Relaxed crystal structures

Y7ScO12 (C2/c), relaxed in r2SCAN:
{"group": "C2/c", "cell": {"a": 14.833, "b": 10.518, "c": 10.51, "beta": 134.84}, "sites": [["Y", "4a", 0, 0, 0], ["Y", "4e", 0, 0.2203, 0.25], ["Y", "4e", 0, 0.7117, 0.25], ["Y", "8f", 0.216, 0.2514, 0.7176], ["Y", "8f", 0.2461, 0.4981, 0.5302], ["Sc", "4b", 0, 0.5, 0], ["O", "8f", 0.0903, 0.3738, 0.4571], ["O", "8f", 0.1003, 0.1314, 0.7436], ["O", "8f", 0.1262, 0.364, 0.0338], ["O", "8f", 0.1314, 0.1403, 0.2296], ["O", "8f", 0.1356, 0.41, 0.7628], ["O", "8f", 0.1408, 0.1008, 0.5104]]}

Sc6SeO12 (R-3), relaxed in r2SCAN:
{"group": "R-3", "cell": {"a": 9.091, "c": 8.712}, "sites": [["Sc", "18f", 0.0406, 0.2545, 0.6417], ["Se", "3a", 0, 0, 0], ["O", "18f", 0.0283, 0.2225, 0.3993], ["O", "18f", 0.0399, 0.1841, 0.8875]]}

ScMoO4 (P2/c), relaxed in r2SCAN:
{"group": "P2/c", "cell": {"a": 4.865, "b": 5.555, "c": 5.003, "beta": 93.56}, "sites": [["Sc", "2f", 0.5, 0.7017, 0.25], ["Mo", "2e", 0, 0.1884, 0.25], ["O", "4g", 0.2257, 0.9076, 0.465], ["O", "4g", 0.2664, 0.3983, 0.3975]]}
